Relaxed structures from a DFT study of the Σ35 (513)[11-2] symmetric tilt grain boundary in rock-salt TiC

They can include metastable forms and reference structures, such as a clean host or a free molecule. Learned potentials proposed many of the starting structures, and made any amorphous part.

One form of the boundary (34 C and 34 Ti atoms), relaxed in r2SCAN:
68
Lattice="5.3002 0 0 -0.8834 5.226 0 0 0 25.353" pbc="T T T"
Ti -0.335 2.689 0.218
C 0.547 4.63 0.584
Ti 2.301 1.346 0.954
C 3.185 3.284 1.313
Ti 4.959 0.01 1.67
C 0.538 1.939 2.045
Ti 1.431 3.874 2.377
C 3.202 0.598 2.792
Ti 4.065 2.523 3.112
C -0.345 4.463 3.498
Ti 1.441 1.215 3.88
C 2.313 3.139 4.323
Ti 3.169 5.028 4.558
C 4.909 1.805 4.986
Ti 0.504 3.748 5.174
C 2.304 0.464 5.706
Ti 3.311 2.381 6.275
C 4.124 4.27 6.487
Ti 0.459 0.903 6.575
C 1.433 5.221 7.026
Ti 0.324 3.558 7.963
C 4.741 1.667 8.11
Ti 3.002 4.871 8.477
C 2.099 2.963 8.825
Ti 1.199 1.083 9.344
C -0.545 4.33 9.595
Ti 3.83 2.366 9.966
C 2.988 0.443 10.276
Ti 1.23 3.743 10.744
C 0.34 1.781 11.059
Ti 3.864 5.07 11.449
C 2.986 3.136 11.79
Ti 2.105 1.195 12.18
C 0.339 4.475 12.518
Ti 4.752 2.537 12.894
C 3.87 0.596 13.261
Ti 2.116 3.88 13.631
C 1.231 1.942 13.99
Ti -0.542 5.216 14.346
C 3.879 3.287 14.722
Ti 2.986 1.352 15.054
C 1.215 4.628 15.468
Ti 0.352 2.703 15.789
C 4.762 0.763 16.174
Ti 2.976 4.011 16.557
C 2.104 2.087 17
Ti 1.248 0.198 17.234
C -0.493 3.421 17.663
Ti 3.913 1.478 17.851
C 2.113 4.762 18.382
Ti 1.105 2.846 18.951
C 0.293 0.957 19.164
Ti 3.958 4.323 19.251
C 2.984 0.005 19.703
Ti 4.093 1.668 20.639
C -0.324 3.559 20.787
Ti 1.415 0.355 21.154
C 2.318 2.264 21.502
Ti 3.217 4.143 22.021
C 4.962 0.896 22.272
Ti 0.587 2.86 22.642
C 1.428 4.783 22.952
Ti 3.187 1.483 23.421
C 4.077 3.445 23.736
Ti 0.553 0.156 24.126
C 1.431 2.09 24.467
Ti 2.312 4.031 24.857
C 4.078 0.751 25.194

One form of the boundary (64 C and 64 Ti atoms), relaxed in r2SCAN:
128
Lattice="10.6003 0 0 -0.8834 5.226 0 0 0 24.0847" pbc="T T T"
C 4.543 2.598 0.16
C 9.843 2.615 0.158
Ti 0.133 4.547 0.506
Ti 5.435 4.534 0.474
C 1.901 1.263 0.936
C 7.197 1.266 0.866
Ti 2.76 3.183 1.25
Ti 8.072 3.215 1.218
C 3.648 5.125 1.607
C 8.963 5.156 1.626
Ti 5.451 1.838 1.94
Ti 0.13 1.88 2.017
C 6.321 3.775 2.345
C 1.009 3.811 2.478
Ti 8.033 0.521 2.611
Ti 2.769 0.477 2.7
C 8.89 2.522 3.106
C 3.652 2.423 3.158
Ti 4.531 4.374 3.275
Ti 9.834 4.427 3.307
C 6.371 1.076 3.81
C 0.978 1.142 3.878
Ti 7.158 3.129 4.192
Ti 2.06 3.017 4.396
C 2.928 4.929 4.643
C 6.963 0.066 4.72
Ti 4.576 1.539 4.732
C 7.649 5.109 4.733
Ti 9.645 1.616 4.761
C 0.846 0.531 5.134
Ti 4.37 4.168 6.123
Ti 9.553 4.237 6.161
C 3.456 2.322 6.258
C 8.693 2.338 6.332
Ti 2.567 0.304 6.637
Ti 7.861 0.34 6.79
C 0.736 3.633 7.019
C 6.049 3.621 7.108
Ti -0.157 1.771 7.559
Ti 5.119 1.764 7.607
C 3.399 4.994 7.753
C 8.69 5.015 7.815
Ti 2.468 3.045 8.132
Ti 7.774 3.038 8.206
C 1.64 1.111 8.447
C 6.919 1.126 8.513
Ti -0.127 4.425 8.94
Ti 5.171 4.423 8.956
C 4.28 2.458 9.268
C 9.589 2.462 9.275
Ti 3.383 0.511 9.636
Ti 8.699 0.521 9.681
C 1.635 3.806 9.974
C 6.936 3.815 10.018
Ti 0.756 1.874 10.388
Ti 6.054 1.878 10.415
C 4.28 5.156 10.728
C 9.582 5.152 10.74
Ti 3.395 3.217 11.087
Ti 8.705 3.212 11.121
C 2.519 1.271 11.441
C 7.826 1.282 11.49
Ti 0.75 4.544 11.818
Ti 6.059 4.559 11.84
C -0.126 2.611 12.201
C 5.174 2.628 12.202
Ti 4.282 0.692 12.516
Ti 9.584 0.679 12.548
C 2.52 3.96 12.909
C 7.816 3.963 12.979
Ti 1.644 2.011 13.26
Ti 6.957 2.043 13.292
C 6.069 0.101 13.65
C 0.754 0.07 13.669
Ti 4.266 3.388 13.982
Ti 9.587 3.346 14.059
C 3.396 1.451 14.388
C 8.708 1.415 14.52
Ti 1.684 4.705 14.653
Ti 6.948 4.749 14.742
C 0.827 2.704 15.148
C 6.065 2.803 15.201
Ti -0.117 0.799 15.35
Ti 5.186 0.852 15.317
C 3.346 4.15 15.852
C 8.739 4.084 15.92
Ti 2.559 2.097 16.234
Ti 7.657 2.209 16.439
C 6.789 0.297 16.685
C 2.068 0.117 16.775
Ti 0.072 3.61 16.804
Ti 5.14 3.687 16.774
C 2.754 5.16 16.762
C 8.871 4.695 17.176
Ti 0.164 0.989 18.204
Ti 5.347 1.058 18.165
C 6.261 2.904 18.301
C 1.024 2.888 18.375
Ti 7.15 4.922 18.679
Ti 1.856 4.886 18.832
C 8.981 1.593 19.061
C 3.668 1.605 19.151
Ti 4.598 3.462 19.649
Ti 9.874 3.455 19.602
C 6.318 0.233 19.796
C 1.027 0.211 19.857
Ti 1.943 2.188 20.248
Ti 7.249 2.181 20.175
C 8.077 4.115 20.489
C 2.798 4.1 20.556
Ti 4.546 0.803 20.998
Ti 9.844 0.801 20.983
C 0.128 2.764 21.317
C 5.437 2.768 21.31
Ti 1.018 4.705 21.724
Ti 6.334 4.715 21.678
C 8.082 1.42 22.017
C 2.781 1.411 22.061
Ti 8.961 3.352 22.431
Ti 3.663 3.348 22.457
C 0.135 0.074 22.782
C 5.437 0.07 22.771
Ti 6.322 2.009 23.129
Ti 1.012 2.014 23.163
C 1.891 3.944 23.532
C 7.198 3.955 23.484
Ti 3.658 0.667 23.882
Ti 8.966 0.682 23.86

One form of the boundary (68 C and 68 Ti atoms), relaxed in r2SCAN:
136
Lattice="10.6003 0 0 -0.8834 5.226 0 0 0 25.5154" pbc="T T T"
Ti 4.257 5.161 0.191
Ti 9.556 5.158 0.202
C 0.724 1.86 0.555
C 6.026 1.868 0.596
Ti 1.602 3.797 0.885
Ti 6.913 3.813 0.934
C 3.374 0.531 1.284
C 8.672 0.526 1.333
Ti 4.25 2.484 1.641
Ti 9.539 2.45 1.647
C -0.173 4.393 2.006
C 5.143 4.413 2.069
Ti 1.62 1.107 2.337
Ti 6.912 1.131 2.388
C 2.497 3.053 2.747
C 7.789 3.058 2.85
Ti 3.334 5.021 3.034
Ti 8.64 4.981 3.143
C -0.153 1.693 3.523
C 5.088 1.77 3.547
Ti 0.681 3.653 3.684
Ti 6.081 3.696 3.771
C 2.528 0.362 4.224
C 7.74 0.337 4.343
Ti 3.325 2.382 4.579
Ti 8.727 2.262 4.693
C 9.642 4.268 5.01
Ti 0.703 0.861 5.135
C 2.258 4.559 5.089
Ti 5.938 1.025 5.196
C 3.773 4.392 5.215
C 7.136 2.7 6.041
Ti 0.305 3.502 6.53
Ti 5.232 3.566 6.532
C 10.033 1.66 6.633
C 4.55 1.702 6.703
Ti 8.293 4.907 6.854
Ti 2.875 4.988 7.187
C 7.155 3.104 7.397
C 1.938 2.996 7.559
Ti 1.015 1.142 8.017
Ti 6.286 1.174 7.99
C -0.728 4.367 8.107
C 4.543 4.426 8.231
Ti 8.984 2.412 8.548
Ti 3.633 2.423 8.637
C 8.111 0.533 8.803
C 2.795 0.514 8.933
Ti 6.352 3.837 9.254
Ti 1.048 3.817 9.362
C 0.141 1.843 9.668
C 5.465 1.857 9.678
Ti 8.976 5.123 10.029
Ti 3.689 5.137 10.096
C 8.123 3.207 10.345
C 2.806 3.205 10.426
Ti 1.921 1.263 10.829
Ti 7.235 1.265 10.778
C 0.149 4.543 11.129
C 5.458 4.551 11.127
Ti 4.576 2.618 11.515
Ti 9.865 2.613 11.5
C 8.988 0.664 11.832
C 3.686 0.67 11.889
Ti 7.224 3.957 12.199
Ti 1.92 3.955 12.252
C 1.041 2.014 12.609
C 6.348 2.014 12.576
Ti 5.46 0.065 12.949
Ti 0.161 0.068 12.959
C 8.993 3.366 13.313
C 3.691 3.358 13.354
Ti 8.115 1.429 13.643
Ti 2.804 1.413 13.691
C 6.343 4.695 14.042
C 1.045 4.7 14.09
Ti 5.467 2.742 14.398
Ti 0.178 2.776 14.405
C 4.574 0.813 14.826
C 9.89 0.833 14.763
Ti 2.805 4.095 15.145
Ti 8.097 4.119 15.095
C 7.22 2.173 15.504
C 1.928 2.168 15.608
Ti 6.383 0.205 15.791
Ti 1.077 0.245 15.901
C 4.629 3.456 16.305
C 9.87 3.533 16.281
Ti 9.036 1.573 16.441
Ti 3.636 1.53 16.529
C 7.189 4.864 16.982
C 1.977 4.889 17.101
Ti 6.392 2.844 17.337
Ti 0.989 2.964 17.451
C 7.459 0.667 17.846
C 0.075 0.958 17.768
Ti 9.014 4.365 17.893
C 5.944 0.834 17.972
Ti 3.779 4.201 17.953
C 2.581 2.526 18.799
Ti 4.485 1.66 19.29
Ti 9.412 1.724 19.288
C -0.316 3.566 19.391
C 5.167 3.524 19.46
Ti 1.424 0.319 19.612
Ti 6.842 0.238 19.944
C 2.562 2.122 20.155
C 7.779 2.23 20.317
Ti 3.431 4.052 20.747
Ti 8.702 4.085 20.775
C 10.445 0.859 20.865
C 5.174 0.8 20.989
Ti 0.733 2.814 21.306
Ti 6.084 2.803 21.394
C 1.606 4.693 21.561
C 6.922 4.712 21.691
Ti 3.365 1.389 22.012
Ti 8.669 1.409 22.119
C 4.252 3.369 22.436
C 9.576 3.383 22.426
Ti 0.741 0.103 22.787
Ti 6.028 0.089 22.854
C 1.594 2.019 23.102
C 6.911 2.021 23.184
Ti 2.482 3.961 23.536
Ti 7.796 3.963 23.586
C 4.259 0.675 23.885
C 9.568 0.683 23.887
Ti -0.148 2.613 24.258
Ti 5.141 2.608 24.273
C 0.729 4.562 24.59
C 6.031 4.556 24.647
Ti 2.493 1.269 24.956
Ti 7.797 1.271 25.009
C 3.369 3.212 25.334
C 8.676 3.212 25.367

One form of the boundary (34 C and 34 Ti atoms), relaxed in r2SCAN:
68
Lattice="5.3002 0 0 -0.8834 5.226 0 0 0 25.4885" pbc="T T T"
Ti 2.205 3.952 0.223
C 3.977 0.673 0.564
Ti -0.442 2.613 0.927
C 0.44 4.553 1.29
Ti 2.212 1.274 1.63
C 3.092 3.211 2.024
Ti 3.967 5.143 2.366
C 0.44 1.859 2.759
Ti 1.323 3.826 3.102
C 3.072 0.526 3.536
Ti 3.925 2.445 3.855
C -0.439 4.401 4.248
Ti 1.279 1.176 4.448
C 2.195 3.023 4.947
Ti 3.15 4.96 5.254
C 4.85 1.712 5.727
Ti 0.473 3.594 5.923
C 2.365 0.062 7.299
Ti 0.504 0.906 7.299
Ti 3.199 2.321 7.299
C 2.458 4.276 7.299
C 3.942 4.314 7.299
Ti 0.473 3.594 8.675
C 4.85 1.712 8.871
Ti 3.15 4.96 9.344
C 2.195 3.023 9.65
Ti 1.279 1.176 10.15
C -0.439 4.401 10.35
Ti 3.925 2.445 10.742
C 3.072 0.526 11.062
Ti 1.323 3.826 11.496
C 0.44 1.859 11.839
Ti 3.967 5.143 12.232
C 3.092 3.211 12.574
Ti 2.212 1.274 12.968
C 0.44 4.553 13.308
Ti -0.442 2.613 13.671
C 3.977 0.673 14.034
Ti 2.205 3.952 14.374
C 1.324 2.015 14.768
Ti 0.449 0.083 15.11
C 3.977 3.367 15.503
Ti 3.094 1.4 15.846
C 1.345 4.7 16.28
Ti 0.492 2.781 16.6
C 4.856 0.825 16.992
Ti 3.138 4.05 17.192
C 2.221 2.203 17.692
Ti 1.267 0.266 17.998
C -0.433 3.514 18.471
Ti 3.943 1.632 18.667
C 0.474 0.912 20.043
C 1.959 0.95 20.043
Ti 1.217 2.905 20.043
Ti 3.913 4.32 20.043
C 2.052 5.164 20.043
Ti 3.943 1.632 21.419
C -0.433 3.514 21.615
Ti 1.267 0.266 22.088
C 2.221 2.203 22.395
Ti 3.138 4.05 22.894
C 4.856 0.825 23.094
Ti 0.492 2.781 23.487
C 1.345 4.7 23.806
Ti 3.094 1.4 24.24
C 3.977 3.367 24.583
Ti 0.449 0.083 24.976
C 1.324 2.015 25.318

One form of the boundary (34 C and 34 Ti atoms), relaxed in r2SCAN:
68
Lattice="5.3002 0 0 -0.8834 5.226 0 0 0 25.5737" pbc="T T T"
C 0.408 1.967 0.145
Ti 1.295 3.922 0.463
C 3.053 0.626 0.891
Ti 3.919 2.554 1.191
C -0.483 4.518 1.592
Ti 1.281 1.252 1.905
C 2.176 3.161 2.375
Ti 3.044 5.094 2.67
C 4.803 1.818 3.07
Ti 0.351 3.779 3.238
C 2.177 0.386 4.031
Ti 3.127 2.485 4.104
Ti 0.374 1.039 4.724
C 4.088 4.313 4.67
C 2.425 0.779 5.486
C 1.905 2.159 5.848
Ti 0.502 3.849 5.982
Ti 3.158 4.791 6.681
C 2.241 2.955 7.024
Ti 1.406 1.007 7.582
C -0.417 4.286 7.754
Ti 3.986 2.383 8.28
C 3.146 0.433 8.468
Ti 1.334 3.688 8.92
C 0.462 1.763 9.257
Ti 4.011 5.058 9.644
C 3.132 3.096 9.974
Ti 2.243 1.156 10.403
C 0.481 4.451 10.717
Ti -0.404 2.51 11.111
C 4.009 0.562 11.457
Ti 2.243 3.859 11.821
C 1.364 1.909 12.184
Ti -0.402 5.191 12.535
C 4.009 3.259 12.931
Ti 3.121 1.304 13.25
C 1.364 4.6 13.678
Ti 0.498 2.672 13.977
C 4.9 0.708 14.379
Ti 3.136 3.975 14.692
C 2.241 2.065 15.162
Ti 1.372 0.132 15.457
C -0.386 3.408 15.857
Ti 4.066 1.447 16.025
C 2.24 4.84 16.818
Ti 1.29 2.741 16.89
C 0.328 0.913 17.457
Ti 4.043 4.187 17.511
C 1.991 4.447 18.273
C 2.512 3.067 18.635
Ti 3.914 1.377 18.768
Ti 1.259 0.435 19.468
C 2.176 2.271 19.811
Ti 3.011 4.219 20.368
C 4.834 0.94 20.541
Ti 0.431 2.843 21.066
C 1.27 4.793 21.255
Ti 3.083 1.538 21.707
C 3.955 3.463 22.044
Ti 0.406 0.168 22.43
C 1.285 2.13 22.76
Ti 2.173 4.07 23.19
C 3.935 0.775 23.504
Ti 4.821 2.716 23.898
C 0.408 4.664 24.244
Ti 2.174 1.367 24.608
C 3.053 3.317 24.971
Ti 4.819 0.035 25.322

The cleaved cell (34 C and 34 Ti atoms, net moment 0.5 μB), relaxed in r2SCAN with forces of up to 0.19 eV/Å left:
68
Lattice="5.3002 0 0 -0.8834 5.226 0 0 0 38.353" pbc="T T F"
Ti 0.33 3.329 6.911
C 4.863 1.561 7.173
Ti 3.033 4.95 7.659
C 2.03 3.006 7.79
Ti 1.169 1.058 8.368
C -0.57 4.297 8.502
Ti 3.835 2.362 8.98
C 2.995 0.432 9.284
Ti 1.219 3.719 9.751
C 0.337 1.77 10.07
Ti 3.864 5.055 10.495
C 2.979 3.121 10.782
Ti 2.091 1.186 11.197
C 0.333 4.461 11.513
Ti 4.743 2.525 11.908
C 3.867 0.581 12.262
Ti 2.107 3.868 12.638
C 1.225 1.929 12.994
Ti -0.551 5.206 13.359
C 3.874 3.273 13.725
Ti 2.978 1.341 14.059
C 1.211 4.617 14.47
Ti 0.347 2.692 14.791
C 4.758 0.749 15.176
Ti 2.973 4.002 15.56
C 2.099 2.078 16.005
Ti 1.242 0.188 16.232
C -0.498 3.41 16.664
Ti 3.909 1.468 16.854
C 2.109 4.753 17.388
Ti 1.11 2.831 17.931
C 0.298 0.948 18.163
Ti 3.961 4.315 18.257
C 2.991 0.014 18.7
Ti 4.103 1.662 19.644
C -0.317 3.556 19.791
Ti 1.425 0.349 20.163
C 2.327 2.261 20.508
Ti 3.229 4.135 21.032
C 4.973 0.892 21.277
Ti 0.599 2.853 21.648
C 1.439 4.778 21.956
Ti 3.2 1.475 22.426
C 4.089 3.438 22.744
Ti 0.562 0.15 23.132
C 1.439 2.086 23.474
Ti 2.318 4.025 23.864
C 4.086 0.746 24.201
Ti -0.325 2.685 24.568
C 0.554 4.625 24.937
Ti 2.315 1.339 25.305
C 3.202 3.28 25.675
Ti 4.079 5.225 26.025
C 0.552 1.931 26.425
Ti 1.428 3.886 26.739
C 3.198 0.598 27.147
Ti 4.075 2.525 27.436
C -0.333 4.475 27.868
Ti 1.426 1.222 28.212
C 2.308 3.137 28.635
Ti 3.193 5.062 28.913
C 4.972 1.764 29.429
Ti 0.485 3.763 29.569
C 2.268 0.431 30.219
Ti 3.301 2.486 30.312
C 4.155 4.253 30.726
Ti 0.402 0.775 31.14
C 2.397 1.046 31.442

The cleaved cell (34 C and 34 Ti atoms, net moment 0.7 μB), relaxed in r2SCAN:
68
Lattice="5.3002 0 0 -0.8834 5.226 0 0 0 38.353" pbc="T T F"
C 2.132 0.054 6.68
Ti 0.474 3.606 7.005
Ti 2.889 4.835 7.725
C 2.099 2.986 7.997
Ti 1.343 0.979 8.355
C -0.566 4.273 8.633
Ti 3.825 2.411 9.203
C 2.992 0.442 9.421
Ti 1.192 3.667 9.891
C 0.321 1.759 10.17
Ti 3.872 5.083 10.574
C 2.978 3.108 10.906
Ti 2.082 1.155 11.313
C 0.33 4.458 11.641
Ti 4.744 2.516 12.044
C 3.858 0.572 12.388
Ti 2.1 3.863 12.767
C 1.215 1.922 13.118
Ti -0.563 5.198 13.48
C 3.868 3.264 13.846
Ti 2.968 1.331 14.182
C 1.205 4.607 14.595
Ti 0.339 2.683 14.92
C 4.75 0.741 15.303
Ti 2.961 3.993 15.688
C 2.09 2.069 16.129
Ti 1.231 0.18 16.359
C -0.507 3.401 16.79
Ti 3.899 1.459 16.979
C 2.101 4.745 17.512
Ti 1.099 2.824 18.062
C 0.288 0.938 18.29
Ti 3.95 4.306 18.383
C 2.98 0.002 18.826
Ti 4.089 1.654 19.768
C -0.329 3.546 19.917
Ti 1.412 0.34 20.286
C 2.314 2.251 20.632
Ti 3.217 4.127 21.157
C 4.96 0.882 21.401
Ti 0.587 2.844 21.773
C 1.427 4.769 22.083
Ti 3.187 1.465 22.552
C 4.075 3.429 22.866
Ti 0.552 0.142 23.259
C 1.427 2.076 23.597
Ti 2.306 4.013 23.991
C 4.077 0.737 24.328
Ti -0.339 2.675 24.696
C 0.541 4.615 25.063
Ti 2.305 1.335 25.435
C 3.187 3.271 25.797
Ti 4.07 5.21 26.145
C 0.544 1.932 26.536
Ti 1.413 3.872 26.863
C 3.192 0.577 27.27
Ti 4.081 2.535 27.592
C -0.339 4.465 28.01
Ti 1.405 1.187 28.316
C 2.317 3.139 28.797
Ti 3.141 5.08 29.001
C 4.92 1.718 29.447
Ti 0.576 3.785 29.736
C 2.276 0.511 30.23
Ti 3.243 2.303 30.435
Ti 0.506 1.003 31.169
C 4.51 4.146 31.383
C -0.302 2.943 31.673
